Relaxed point defects in Li3Ga5N6 (R3m)

Each is one defect in a periodic cell, named by the atoms that it adds and removes. Nearby atoms may have rearranged, and its site needn't be the most stable one. Unless it was free, the lattice is the bulk crystal's, which may come from another functional.

Li in place of one Ga atom (Ga39Li25N48, charge -2), relaxed in r2SCAN:
112
Lattice="-6.4899 -3.7469 8.0467 0 7.4939 8.0467 -6.4899 3.7469 -8.0467" pbc="T T T"
Li -6.499 3.743 -6.091
N -4.935 2.847 -5.399
N -8.07 2.867 -5.411
N -6.492 5.551 -5.407
N -6.503 1.902 -2.593
N -8.088 4.678 -2.568
N -4.889 4.678 -2.579
N -9.734 1.875 -2.456
N -3.235 1.879 -2.486
N -6.49 7.495 -2.493
Ga -4.848 2.786 -1.962
Ga -8.132 2.802 -1.925
Ga -6.483 5.667 -1.905
Li -3.243 1.874 0.017
N -8.076 2.848 0.036
N -4.915 2.803 -0.02
N -6.464 5.576 0.041
Li -9.734 1.873 0.099
Li -6.501 7.501 0.253
Ga -6.496 1.901 0.465
Ga -4.877 4.627 0.529
Ga -8.053 4.69 0.525
Li -6.468 -0.013 1.935
Li -4.765 2.702 1.949
Li -9.731 0.067 2
Li -3.271 0.077 1.975
Li -11.288 2.768 1.996
Li -8.17 2.77 2
Li -1.721 2.761 1.995
Li -9.737 5.63 1.955
Li -3.341 5.675 2.02
Li -8.106 8.427 1.989
Li -6.341 5.755 2.086
Li -4.909 8.219 2.09
N -8.039 -0.894 2.644
N -6.489 1.789 2.641
N -4.806 4.6 2.559
N -11.298 4.721 2.641
N -8.178 4.725 2.647
N -1.69 4.723 2.634
N -9.763 7.43 2.636
N -3.141 7.484 2.558
N -4.928 -0.9 2.67
N -9.734 1.875 2.926
N -3.242 1.851 2.947
N -6.579 7.546 2.862
Ga -11.398 0.909 3.548
Ga -8.066 0.911 3.542
Ga -1.595 0.908 3.55
Ga -9.731 3.797 3.547
Li -6.433 3.76 3.54
Ga -3.302 3.81 3.513
Ga -8.122 6.577 3.517
Ga -6.51 9.366 3.516
Ga -4.903 0.91 3.557
Li -4.831 6.538 3.653
N -6.488 -1.851 5.486
N -8.092 0.927 5.467
N -4.886 0.926 5.487
N -9.738 3.77 5.467
N -3.249 3.77 5.455
N -11.338 6.54 5.479
N -8.143 6.557 5.454
N -1.642 6.552 5.454
N -6.489 3.739 5.56
N -4.86 6.556 5.583
Ga -9.737 1.876 6.017
Ga -3.239 1.886 6.004
Ga -6.469 7.484 5.966
Ga -4.839 -0.952 6.128
Ga -8.142 -0.946 6.116
Ga -6.495 1.908 6.118
Ga -11.393 4.656 6.141
Ga -8.08 4.683 6.085
Ga -4.9 4.704 6.082
Ga -1.596 4.671 6.095
Ga -9.736 7.518 6.124
Ga -3.276 7.514 6.082
N -9.732 1.872 7.99
N -3.238 1.873 8.004
N -8.131 4.726 8.027
N -6.513 7.507 7.998
N -8.074 -0.907 8.074
N -4.909 -0.914 8.082
N -6.498 1.825 8.075
Li -6.487 3.747 8.064
N -11.306 4.679 8.088
N -4.837 4.69 8.069
N -1.675 4.712 8.054
N -9.751 7.442 8.084
N -3.236 7.464 8.069
Ga -4.845 6.545 8.415
Ga -6.497 -1.845 8.532
Ga -4.896 0.928 8.531
Ga -3.256 3.779 8.518
Ga -8.14 6.548 8.51
Ga -1.656 6.55 8.517
Ga -8.109 0.935 8.567
Ga -9.69 3.782 8.575
Ga -11.333 6.5 8.573
Li -6.498 1.981 10.042
Li -7.968 4.647 9.995
Li -4.946 4.669 10.022
N -6.467 3.757 10.993
Li -6.508 0.011 11.606
Ga -8.195 2.83 11.559
Ga -4.829 2.802 11.596
Li -9.716 5.567 11.586
Li -3.256 5.629 11.626
Ga -6.483 5.665 11.603
Ga -6.495 3.736 14.052
N -6.485 3.74 16.051

Li in place of one Ga atom (Ga39Li25N48, charge -1, atomic moments summing to 0.8 μB), relaxed in r2SCAN:
112
Lattice="-6.4899 -3.7469 8.0467 0 7.4939 8.0467 -6.4899 3.7469 -8.0467" pbc="T T T"
Li -6.496 3.748 -6.093
N -4.934 2.845 -5.399
N -8.07 2.87 -5.411
N -6.491 5.552 -5.407
N -6.505 1.902 -2.594
N -8.086 4.682 -2.565
N -4.889 4.679 -2.577
N -9.733 1.875 -2.46
N -3.239 1.88 -2.481
N -6.494 7.498 -2.49
Ga -4.851 2.79 -1.965
Ga -8.137 2.805 -1.925
Ga -6.482 5.669 -1.908
Li -3.24 1.874 0.012
N -8.074 2.848 0.035
N -4.913 2.806 -0.019
N -6.464 5.578 0.046
Li -9.732 1.873 0.103
Li -6.503 7.499 0.241
Ga -6.496 1.904 0.468
Ga -4.873 4.634 0.512
Ga -8.055 4.687 0.52
Li -6.471 -0.009 1.942
Li -4.754 2.7 1.947
Li -9.735 0.07 2
Li -3.267 0.078 1.981
Li -11.287 2.766 1.993
Li -8.172 2.772 1.999
Li -1.715 2.755 1.989
Li -9.738 5.623 1.954
Li -3.319 5.668 2.002
Li -8.121 8.438 2.002
Li -6.35 5.746 2.084
Li -4.906 8.24 2.085
N -8.039 -0.897 2.642
N -6.485 1.795 2.642
N -4.796 4.608 2.561
N -11.297 4.719 2.643
N -1.69 4.72 2.633
N -9.764 7.427 2.635
N -3.141 7.477 2.555
N -4.929 -0.901 2.662
N -8.174 4.725 2.651
N -9.733 1.874 2.927
N -3.239 1.852 2.946
N -6.578 7.546 2.877
Ga -11.398 0.913 3.548
Ga -8.068 0.913 3.543
Ga -9.733 3.793 3.548
Li -6.441 3.754 3.548
Ga -3.288 3.8 3.517
Ga -8.137 6.568 3.521
Ga -6.511 9.386 3.518
Ga -4.901 0.91 3.558
Ga -1.59 0.913 3.553
Li -4.83 6.528 3.645
N -6.487 -1.851 5.483
N -8.092 0.927 5.467
N -4.886 0.925 5.485
N -9.738 3.771 5.468
N -3.252 3.771 5.457
N -11.342 6.539 5.48
N -8.143 6.56 5.455
N -1.646 6.552 5.456
N -6.491 3.74 5.571
N -4.868 6.558 5.583
Ga -9.737 1.875 6.012
Ga -3.24 1.882 6.006
Ga -6.478 7.491 5.977
Ga -4.837 -0.953 6.127
Ga -8.138 -0.946 6.114
Ga -6.494 1.9 6.117
Ga -11.393 4.656 6.137
Ga -8.086 4.685 6.082
Ga -4.898 4.701 6.083
Ga -1.598 4.672 6.098
Ga -9.743 7.522 6.122
Ga -3.274 7.517 6.082
N -9.728 1.871 7.988
N -3.237 1.871 8.004
N -8.132 4.727 8.028
N -6.513 7.507 8.002
N -8.072 -0.91 8.071
N -4.907 -0.917 8.08
N -6.494 1.823 8.073
Li -6.488 3.739 8.062
N -11.308 4.681 8.089
N -4.834 4.696 8.067
N -1.681 4.715 8.062
N -9.752 7.441 8.081
N -3.242 7.461 8.067
Ga -4.851 6.548 8.438
Ga -6.493 -1.846 8.529
Ga -4.893 0.922 8.528
Ga -3.258 3.769 8.524
Ga -8.142 6.553 8.515
Ga -1.654 6.556 8.52
Ga -8.104 0.929 8.557
Ga -9.696 3.776 8.559
Ga -11.334 6.505 8.568
Li -6.493 1.978 10.036
Li -7.961 4.647 9.992
Li -4.943 4.667 10.028
N -6.47 3.753 10.988
Li -6.504 0.005 11.608
Ga -8.185 2.819 11.563
Ga -4.832 2.793 11.599
Li -9.718 5.576 11.588
Li -3.261 5.631 11.63
Ga -6.484 5.665 11.604
Ga -6.496 3.74 14.053
N -6.486 3.739 16.05

Ga in place of one N atom (Ga41Li24N47, charge +2), loosely relaxed in r2SCAN:
112
Lattice="-6.4899 -3.7469 8.0467 0 7.4939 8.0467 -6.4899 3.7469 -8.0467" pbc="T T T"
Li -6.527 3.762 -6.083
N -8.127 2.825 -5.352
N -4.926 2.859 -5.406
N -6.504 5.55 -5.383
N -9.845 1.94 -2.622
N -6.588 1.922 -2.594
N -4.916 4.696 -2.585
N -3.299 1.92 -2.462
N -8.131 4.703 -2.543
N -6.527 7.517 -2.427
Ga -4.907 2.835 -1.934
Ga -8.2 2.869 -1.879
Ga -6.511 5.665 -1.931
Li -3.275 1.938 -0.117
Li -6.514 7.508 -0.095
N -8.107 2.813 0.046
N -4.949 2.845 0.014
N -6.516 5.584 0.024
N -9.737 -0.011 0.05
Li -9.761 1.888 0.386
Ga -6.495 1.888 0.52
Ga -8.1 4.671 0.496
Ga -4.916 4.681 0.465
Li -3.233 0.451 1.834
Li -3.279 5.639 1.934
Li -6.461 5.771 1.946
Li -7.963 8.334 1.936
Li -4.987 8.325 1.947
Li -6.257 -0.123 2.007
Li -9.722 0.041 2.035
Li -11.366 2.813 2.021
Li -8.138 2.781 2.037
Li -4.754 2.788 1.976
Li -1.687 2.817 1.998
Li -9.762 5.634 1.964
N -6.425 1.757 2.646
N -8.18 4.7 2.64
N -1.706 4.733 2.634
N -7.963 -0.938 2.653
N -11.303 4.727 2.667
N -4.828 4.744 2.666
N -3.277 7.431 2.665
N -9.742 7.477 2.692
N -9.719 1.862 2.891
N -3.179 2.021 2.964
N -6.507 7.502 3.003
Ga -4.07 -1.388 3.477
Ga -11.392 0.943 3.541
Ga -8.008 0.881 3.536
Ga -9.756 3.768 3.541
Ga -8.128 6.422 3.535
Ga -6.391 9.443 3.536
Ga -4.742 1.029 3.636
Ga -1.605 0.963 3.583
Li -6.472 3.749 3.571
Ga -3.227 3.855 3.551
Ga -4.834 6.538 3.574
Li -8.586 8.689 4.18
N -8.112 0.94 5.46
N -9.765 3.783 5.462
N -3.267 3.796 5.479
N -11.382 6.566 5.506
N -8.202 6.619 5.454
N -4.88 6.567 5.534
N -1.67 6.554 5.477
N -6.556 -1.861 5.556
N -4.911 0.999 5.564
N -6.554 3.773 5.58
Ga -9.752 1.883 5.998
Ga -4.928 4.619 6.047
Ga -6.547 7.528 5.982
Ga -3.216 7.579 6.045
Ga -8.175 -0.914 6.122
Ga -6.54 1.924 6.129
Ga -3.257 1.922 6.061
Ga -11.404 4.679 6.113
Ga -8.149 4.706 6.114
Ga -1.637 4.693 6.125
Ga -4.939 -0.89 6.19
Ga -9.828 7.542 6.171
N -9.759 1.887 7.991
N -3.256 1.896 8.043
Li -6.557 3.742 7.963
N -4.864 4.676 8.042
Ga -4.816 6.524 8.048
N -6.485 7.491 7.997
N -3.243 7.494 8.037
N -0.03 7.489 8.045
N -8.097 -0.898 8.077
N -4.917 -0.911 8.108
N -6.518 1.839 8.081
N -11.341 4.721 8.07
N -8.184 4.732 8.063
N -1.692 4.722 8.078
Ga -6.525 -1.838 8.534
Ga -8.115 0.938 8.531
Ga -4.916 0.946 8.532
Ga -9.758 3.789 8.512
Ga -3.258 3.8 8.549
Ga -1.685 6.54 8.548
Ga -11.343 6.55 8.543
Ga -8.124 6.553 8.567
Li -5.215 4.448 9.896
Li -6.524 1.92 10.047
Li -8.041 4.593 10.023
N -6.576 3.618 11.003
Ga -8.193 2.742 11.594
Ga -4.871 2.781 11.63
Li -9.731 5.601 11.624
Li -6.524 0.019 11.663
Ga -6.502 5.458 11.679
Ga -6.535 3.737 14.109

Ga in place of one N atom (Ga41Li24N47, charge +4), loosely relaxed in r2SCAN:
112
Lattice="-6.4899 -3.7469 8.0467 0 7.4939 8.0467 -6.4899 3.7469 -8.0467" pbc="T T T"
Li -6.571 3.757 -6.101
N -4.955 2.865 -5.421
N -6.539 5.546 -5.401
N -8.192 2.823 -5.333
N -9.765 1.89 -2.64
N -6.578 1.899 -2.593
N -4.921 4.692 -2.602
N -3.276 1.92 -2.48
N -8.128 4.701 -2.548
N -6.523 7.514 -2.463
Ga -4.89 2.835 -1.962
Ga -8.172 2.893 -1.856
Ga -6.506 5.675 -1.945
Li -3.277 1.933 -0.178
Li -6.513 7.509 -0.098
N -4.945 2.846 -0.015
N -6.521 5.591 0.007
N -9.753 -0.013 0.054
N -8.111 2.83 0.055
Li -9.761 1.892 0.384
Ga -4.922 4.688 0.426
Ga -6.497 1.902 0.469
Ga -8.106 4.694 0.489
Li -3.255 0.426 1.789
Li -4.741 2.804 1.91
Li -3.287 5.642 1.911
Li -9.784 5.687 1.95
Li -6.46 5.775 1.926
Li -7.951 8.334 1.921
Li -4.983 8.323 1.927
Li -6.319 -0.101 1.955
Li -9.752 0.054 2.01
Li -11.38 2.819 2.004
Li -8.145 2.806 2.026
Li -1.733 2.793 1.967
N -7.982 -0.918 2.636
N -6.442 1.741 2.631
N -8.209 4.736 2.623
N -4.836 4.736 2.647
N -1.714 4.735 2.624
N -11.32 4.761 2.647
N -3.275 7.438 2.644
N -9.787 7.554 2.707
N -9.739 1.878 2.871
N -3.258 1.933 2.965
N -6.516 7.511 2.992
Ga -8.069 0.908 3.533
Ga -11.417 0.954 3.529
Ga -9.78 3.79 3.526
Ga -3.254 3.854 3.536
Ga -8.123 6.429 3.531
Ga -6.382 9.439 3.529
Ga -1.612 0.977 3.59
Li -6.487 3.795 3.561
Ga -4.833 6.537 3.55
Ga -4.898 1.185 3.678
Li -8.227 8.505 4.64
N -8.118 0.94 5.446
N -9.768 3.789 5.443
N -6.517 -1.855 5.532
N -4.897 0.952 5.534
N -3.263 3.78 5.456
N -11.379 6.562 5.498
N -8.178 6.621 5.455
N -4.857 6.551 5.5
N -1.66 6.557 5.457
N -6.542 3.751 5.565
Ga -9.763 1.89 5.981
Ga -4.921 4.62 6.016
Ga -6.482 7.49 6.011
Ga -3.218 7.573 6.015
Ga -8.165 -0.9 6.124
Ga -4.877 -0.932 6.146
Ga -6.549 1.903 6.128
Ga -3.247 1.915 6.051
Ga -11.411 4.671 6.101
Ga -8.144 4.69 6.086
Ga -1.624 4.685 6.086
Ga -9.835 7.506 6.19
Li -6.555 3.745 7.883
N -9.762 1.886 7.97
N -3.267 1.906 8.029
N -8.184 4.727 8.034
N -4.874 4.681 8.005
N -6.485 7.489 8.001
N -3.25 7.498 8.003
N -0.04 7.493 8.029
N -8.104 -0.9 8.067
N -4.912 -0.913 8.074
N -6.521 1.843 8.069
N -11.347 4.721 8.054
N -1.689 4.719 8.053
Ga -4.811 6.522 8.077
Ga -6.524 -1.831 8.512
Ga -8.12 0.938 8.517
Ga -4.923 0.943 8.515
Ga -9.765 3.787 8.476
Ga -3.267 3.812 8.465
Ga -11.363 6.543 8.534
Ga -8.144 6.545 8.516
Ga -1.693 6.541 8.462
Li -5.228 4.485 9.846
Li -6.534 1.976 10.014
Li -8.047 4.576 9.964
N -6.546 3.728 11.011
Ga -3.519 5.779 11.419
Li -6.542 0.03 11.63
Ga -8.209 2.764 11.583
Ga -4.899 2.778 11.636
Li -9.768 5.598 11.607
Ga -6.7 5.529 11.718
Ga -6.527 3.729 14.097

Ga in place of one N atom (Ga41Li24N47, charge -2), loosely relaxed in r2SCAN:
112
Lattice="-6.4899 -3.7469 8.0467 0 7.4939 8.0467 -6.4899 3.7469 -8.0467" pbc="T T T"
Li -6.462 3.769 -6.08
N -7.941 2.832 -5.371
N -4.896 2.857 -5.389
N -6.49 5.557 -5.382
N -6.486 1.904 -2.579
N -4.899 4.683 -2.551
N -3.262 1.896 -2.452
N -8.096 4.68 -2.545
N -6.505 7.502 -2.445
N -9.688 1.85 -2.306
Ga -8.104 2.816 -1.881
Ga -4.867 2.806 -1.92
Ga -6.5 5.662 -1.909
Li -9.739 1.878 -0.103
Li -3.256 1.896 -0.142
N -4.919 2.826 0.038
N -9.718 5.636 0.001
N -6.486 5.579 0.047
N -6.495 11.22 -0.002
N -8.068 2.849 0.052
Li -6.495 7.498 0.105
Ga -6.503 1.889 0.548
Ga -8.08 4.67 0.521
Ga -4.896 4.656 0.495
Li -3.291 0.488 1.783
Li -3.254 5.624 1.948
Li -6.464 -0.023 2.031
Li -9.76 0.15 1.986
Li -8.273 2.741 1.974
Li -4.77 2.744 2.01
Li -11.265 2.754 1.965
Li -1.678 2.771 2.015
Li -9.736 5.59 1.97
Li -6.474 5.696 1.999
Li -8.002 8.365 2
Li -4.927 8.375 1.994
N -8.152 -0.874 2.639
N -6.558 1.876 2.639
N -1.688 4.72 2.637
N -11.299 4.726 2.664
N -8.16 4.684 2.66
N -4.805 4.726 2.656
N -9.662 7.351 2.676
N -3.253 7.419 2.65
Ga -4.571 -1.134 2.867
N -6.472 7.489 2.936
N -9.763 1.891 2.988
N -3.195 1.989 2.993
Ga -8.068 0.915 3.549
Ga -4.83 6.538 3.543
Ga -6.425 9.419 3.55
Ga -11.408 0.935 3.569
Ga -1.624 0.885 3.568
Li -6.522 3.722 3.569
Ga -9.756 3.796 3.566
Ga -3.211 3.822 3.56
Ga -8.123 6.48 3.55
Ga -4.873 0.98 3.65
Li -9.308 9.149 3.804
N -8.103 0.931 5.489
N -9.753 3.779 5.493
N -3.228 3.79 5.477
N -8.133 6.542 5.47
N -1.655 6.523 5.483
N -11.344 6.553 5.497
N -4.861 6.555 5.452
N -6.558 -1.897 5.6
N -4.878 1.007 5.599
N -6.52 3.751 5.601
Ga -9.741 1.88 6.016
Ga -6.5 7.503 6.031
Ga -8.151 -0.937 6.144
Ga -4.85 -0.947 6.055
Ga -6.507 1.902 6.142
Ga -3.23 1.911 6.065
Ga -11.401 4.679 6.132
Ga -8.113 4.689 6.122
Ga -4.883 4.672 6.073
Ga -3.244 7.518 6.084
Ga -1.611 4.678 6.166
Ga -9.733 7.489 6.163
Li -6.515 3.746 7.853
N -9.741 1.875 8.011
N -4.827 4.661 7.972
N -6.528 7.516 7.976
N -3.205 7.47 7.984
N -8.095 -0.907 8.106
N -4.918 -0.907 8.062
N -6.506 1.845 8.106
N -11.322 4.702 8.09
N -8.154 4.717 8.082
N -1.668 4.707 8.113
N -9.747 7.436 8.098
Ga -6.493 -1.842 8.508
Ga -4.894 0.927 8.512
Ga -9.729 3.782 8.536
Ga -8.091 0.927 8.559
Ga -3.269 3.81 8.606
Ga -11.331 6.538 8.562
Ga -4.802 6.518 8.552
Ga -1.68 6.544 8.597
Ga -8.134 6.56 8.59
Li -5.391 4.474 9.786
Li -8.02 4.615 10.05
Li -6.488 1.941 10.065
N -6.578 3.645 11.048
Li -6.485 0.002 11.632
Ga -8.168 2.738 11.611
Ga -4.821 2.865 11.608
Li -9.731 5.658 11.613
Ga -6.558 5.602 11.697
Ga -6.514 3.716 14.106

Ga in place of one N atom (Ga41Li24N47, charge +3, atomic moments summing to 0.6 μB), loosely relaxed in r2SCAN:
112
Lattice="-6.4899 -3.7469 8.0467 0 7.4939 8.0467 -6.4899 3.7469 -8.0467" pbc="T T T"
Li -6.569 3.763 -6.1
N -4.956 2.865 -5.42
N -6.527 5.548 -5.401
N -8.207 2.827 -5.341
N -9.791 1.904 -2.63
N -6.59 1.906 -2.601
N -4.922 4.7 -2.6
N -3.29 1.922 -2.478
N -8.134 4.707 -2.55
N -6.525 7.516 -2.455
Ga -4.901 2.841 -1.956
Ga -8.185 2.893 -1.862
Ga -6.512 5.674 -1.941
Li -3.277 1.942 -0.172
Li -6.516 7.51 -0.082
N -8.114 2.83 0.05
N -4.951 2.847 -0.008
N -6.519 5.59 0.012
N -9.748 -0.015 0.057
Li -9.762 1.889 0.379
Ga -4.918 4.686 0.442
Ga -6.502 1.903 0.499
Ga -8.107 4.692 0.488
Li -3.247 0.454 1.796
Li -4.75 2.79 1.945
Li -3.281 5.642 1.914
Li -9.787 5.673 1.947
Li -6.465 5.764 1.937
Li -7.982 8.347 1.939
Li -4.979 8.331 1.937
Li -6.287 -0.094 1.964
Li -9.743 0.048 2.022
Li -11.372 2.816 2.002
Li -8.152 2.802 2.026
Li -1.715 2.807 1.965
N -7.953 -0.93 2.64
N -6.441 1.766 2.63
N -11.315 4.745 2.648
N -8.205 4.728 2.624
N -4.835 4.745 2.647
N -1.711 4.736 2.618
N -3.278 7.438 2.646
N -9.783 7.537 2.7
N -9.735 1.872 2.875
N -3.213 1.986 2.958
N -6.523 7.513 2.987
Ga -8.033 0.897 3.521
Ga -11.413 0.953 3.529
Ga -9.775 3.782 3.528
Ga -3.242 3.854 3.533
Ga -8.135 6.432 3.522
Ga -4.838 6.541 3.548
Ga -6.395 9.444 3.521
Ga -4.811 1.044 3.619
Ga -1.617 0.985 3.582
Li -6.475 3.756 3.56
Li -8.291 8.54 4.568
N -8.112 0.941 5.439
N -9.772 3.788 5.446
N -8.19 6.629 5.448
N -6.527 -1.859 5.526
N -4.899 0.965 5.526
N -3.263 3.795 5.459
N -11.383 6.564 5.501
N -4.869 6.56 5.501
N -1.67 6.557 5.46
N -6.551 3.766 5.569
Ga -9.754 1.886 5.98
Ga -3.262 1.924 6.038
Ga -4.924 4.625 6.015
Ga -6.504 7.503 6.003
Ga -3.223 7.577 6.017
Ga -8.163 -0.909 6.099
Ga -6.536 1.908 6.103
Ga -11.412 4.675 6.107
Ga -8.151 4.7 6.093
Ga -1.628 4.691 6.097
Ga -4.901 -0.915 6.152
Ga -9.838 7.517 6.191
Li -6.559 3.743 7.878
N -9.762 1.889 7.971
N -3.266 1.906 8.025
N -8.182 4.734 8.042
N -4.873 4.684 8.008
N -6.485 7.494 7.996
N -3.251 7.502 8.006
N -0.042 7.491 8.03
N -8.098 -0.898 8.053
N -4.913 -0.914 8.079
N -6.518 1.841 8.056
N -11.344 4.72 8.06
N -1.691 4.723 8.061
Ga -4.814 6.526 8.07
Ga -6.524 -1.832 8.509
Ga -8.118 0.94 8.506
Ga -4.922 0.942 8.508
Ga -9.759 3.79 8.492
Ga -3.266 3.81 8.482
Ga -11.361 6.546 8.536
Ga -8.133 6.549 8.548
Ga -1.699 6.544 8.487
Li -5.244 4.432 9.84
Li -6.533 1.951 10.013
Li -8.029 4.586 9.995
N -6.562 3.663 11.004
Ga -3.688 5.833 11.442
Li -6.539 0.027 11.634
Ga -8.202 2.754 11.581
Ga -4.9 2.769 11.633
Li -9.732 5.596 11.612
Ga -6.528 5.506 11.672
Ga -6.536 3.735 14.091

Ga in place of one N atom (Ga41Li24N47, charge +1, atomic moments summing to 0.6 μB), loosely relaxed in r2SCAN:
112
Lattice="-6.4899 -3.7469 8.0467 0 7.4939 8.0467 -6.4899 3.7469 -8.0467" pbc="T T T"
Li -6.512 3.757 -6.084
N -8.095 2.833 -5.367
N -4.924 2.853 -5.397
N -6.502 5.549 -5.382
N -9.837 1.935 -2.616
N -6.566 1.906 -2.582
N -4.912 4.691 -2.58
N -8.125 4.695 -2.541
N -3.297 1.902 -2.448
N -6.516 7.511 -2.436
Ga -8.195 2.841 -1.895
Ga -4.905 2.823 -1.936
Ga -6.508 5.662 -1.93
Li -3.275 1.92 -0.156
Li -6.501 7.501 -0.054
N -9.725 -0.012 0.046
N -8.1 2.806 0.043
N -4.942 2.84 0.017
N -6.51 5.577 0.024
Li -9.76 1.889 0.356
Ga -6.491 1.873 0.515
Ga -8.096 4.659 0.485
Ga -4.912 4.674 0.472
Li -3.221 0.487 1.806
Li -3.271 5.635 1.931
Li -7.944 8.324 1.912
Li -9.721 0.04 2.033
Li -11.36 2.81 2.018
Li -8.135 2.781 2.036
Li -4.749 2.782 1.97
Li -1.688 2.809 2.005
Li -9.752 5.624 1.963
Li -6.479 5.74 1.954
Li -4.969 8.356 1.955
Li -6.298 -0.098 2.055
N -8.174 4.702 2.648
N -4.825 4.74 2.648
N -1.703 4.732 2.638
N -3.27 7.431 2.647
N -7.995 -0.931 2.665
N -6.444 1.779 2.659
N -11.302 4.727 2.667
N -9.735 7.447 2.675
N -9.723 1.866 2.902
N -3.184 2.019 2.979
N -6.505 7.501 2.959
Ga -4.291 -1.263 3.276
Ga -11.394 0.936 3.545
Ga -8.025 0.891 3.549
Ga -9.751 3.775 3.545
Ga -8.124 6.448 3.545
Ga -4.839 6.541 3.544
Ga -6.411 9.425 3.546
Ga -1.606 0.948 3.583
Li -6.47 3.751 3.585
Ga -3.228 3.856 3.556
Ga -4.773 1.067 3.667
Li -8.795 8.811 3.973
N -8.111 0.939 5.474
N -9.761 3.78 5.467
N -3.257 3.802 5.478
N -1.672 6.544 5.478
N -11.37 6.564 5.506
N -8.178 6.607 5.464
N -4.872 6.561 5.466
N -6.573 -1.874 5.59
N -4.907 1.014 5.597
N -6.54 3.781 5.597
Ga -9.753 1.883 6.005
Ga -6.504 7.502 6.017
Ga -8.182 -0.924 6.134
Ga -6.533 1.932 6.138
Ga -3.251 1.93 6.063
Ga -11.4 4.68 6.115
Ga -8.14 4.711 6.112
Ga -4.909 4.671 6.068
Ga -1.627 4.688 6.127
Ga -3.254 7.536 6.067
Ga -4.926 -0.901 6.16
Ga -9.8 7.553 6.155
Li -6.542 3.752 7.906
N -9.756 1.885 7.994
N -3.244 1.885 8.043
N -4.844 4.66 8.013
N -6.461 7.476 8.014
N -3.219 7.483 8.01
N -0.015 7.485 8.045
N -8.104 -0.9 8.092
N -4.919 -0.91 8.097
N -6.52 1.847 8.094
N -11.331 4.721 8.07
N -8.177 4.73 8.065
N -1.68 4.714 8.076
Ga -4.764 6.495 8.424
Ga -6.521 -1.84 8.522
Ga -8.111 0.936 8.539
Ga -4.913 0.945 8.52
Ga -9.75 3.789 8.519
Ga -3.254 3.792 8.548
Ga -1.674 6.54 8.546
Ga -11.33 6.554 8.533
Ga -8.11 6.556 8.562
Li -5.249 4.419 9.865
Li -8.029 4.588 10.015
Li -6.519 1.929 10.053
N -6.578 3.625 11.023
Ga -8.195 2.742 11.602
Ga -4.86 2.789 11.63
Li -9.73 5.599 11.634
Li -6.518 0.017 11.657
Ga -6.55 5.47 11.71
Ga -6.537 3.726 14.11

Ga in place of one N atom (Ga41Li24N47, charge -1, atomic moments summing to 0.7 μB), loosely relaxed in r2SCAN:
112
Lattice="-6.4899 -3.7469 8.0467 0 7.4939 8.0467 -6.4899 3.7469 -8.0467" pbc="T T T"
Li -6.481 3.762 -6.077
N -8.004 2.841 -5.37
N -4.91 2.853 -5.381
N -6.489 5.552 -5.38
N -6.504 1.9 -2.574
N -4.903 4.686 -2.551
N -3.27 1.901 -2.452
N -8.099 4.684 -2.539
N -6.505 7.504 -2.444
N -9.717 1.866 -2.333
Ga -8.121 2.823 -1.88
Ga -4.876 2.81 -1.925
Ga -6.501 5.666 -1.906
Li -3.258 1.903 -0.173
Li -9.743 1.88 -0.089
N -4.918 2.83 0.034
N -9.72 5.631 0.003
N -6.492 5.58 0.049
N -6.489 11.224 0.001
N -8.065 2.837 0.06
N -1.608 2.841 0.06
Li -6.497 7.499 0.1
Ga -6.49 1.886 0.537
Ga -8.083 4.668 0.52
Ga -4.898 4.662 0.49
Li -3.256 0.523 1.758
Li -3.257 5.626 1.945
Li -6.44 -0.028 2.018
Li -9.741 0.136 1.996
Li -8.243 2.742 1.99
Li -11.259 2.751 1.969
Li -4.755 2.763 1.999
Li -1.677 2.784 2.013
Li -9.741 5.608 1.972
Li -6.478 5.699 1.999
Li -8.003 8.365 1.98
Li -4.932 8.376 1.996
N -1.689 4.72 2.638
N -8.095 -0.901 2.663
N -6.512 1.843 2.66
N -11.296 4.725 2.668
N -8.167 4.698 2.667
N -4.809 4.729 2.658
N -9.701 7.393 2.676
N -3.257 7.419 2.655
Ga -4.589 -1.116 2.83
N -6.488 7.495 2.936
N -9.743 1.88 2.987
N -3.19 1.996 2.994
Ga -4.836 6.54 3.544
Ga -11.404 0.932 3.569
Ga -8.055 0.907 3.564
Ga -1.613 0.909 3.576
Li -6.512 3.727 3.577
Ga -9.753 3.793 3.568
Ga -3.21 3.831 3.561
Ga -8.131 6.492 3.553
Ga -6.443 9.418 3.552
Ga -4.837 1.018 3.658
Li -9.265 9.109 3.828
N -8.098 0.928 5.495
N -9.754 3.779 5.494
N -3.231 3.788 5.476
N -1.653 6.524 5.482
N -11.349 6.552 5.506
N -8.141 6.559 5.474
N -4.86 6.555 5.455
N -6.559 -1.89 5.603
N -4.884 1.004 5.597
N -6.528 3.754 5.602
Ga -9.74 1.878 6.013
Ga -6.495 7.499 6.032
Ga -8.156 -0.938 6.147
Ga -4.871 -0.934 6.086
Ga -6.507 1.906 6.144
Ga -3.235 1.911 6.066
Ga -11.402 4.675 6.136
Ga -8.12 4.696 6.118
Ga -4.886 4.667 6.063
Ga -3.24 7.523 6.071
Ga -1.612 4.676 6.158
Ga -9.747 7.499 6.167
Li -6.521 3.744 7.823
N -9.743 1.877 8.008
N -4.831 4.659 7.965
N -6.493 7.496 7.995
N -3.204 7.474 7.975
N -4.921 -0.905 8.073
N -6.508 1.848 8.106
N -11.323 4.706 8.093
N -8.154 4.714 8.081
N -1.673 4.71 8.107
N -9.733 7.439 8.108
Ga -6.499 -1.84 8.517
Ga -4.9 0.93 8.521
Ga -9.734 3.782 8.534
Ga -4.774 6.503 8.533
Ga -8.094 0.929 8.556
Ga -3.269 3.801 8.581
Ga -11.327 6.541 8.565
Ga -8.122 6.55 8.582
Ga -1.674 6.548 8.572
Li -5.391 4.428 9.769
Li -8.025 4.596 10.043
Li -6.497 1.936 10.063
N -6.579 3.637 11.049
Li -6.485 0 11.636
Ga -8.174 2.732 11.613
Ga -4.836 2.835 11.618
Li -9.73 5.646 11.622
Ga -6.561 5.546 11.712
Ga -6.516 3.72 14.11
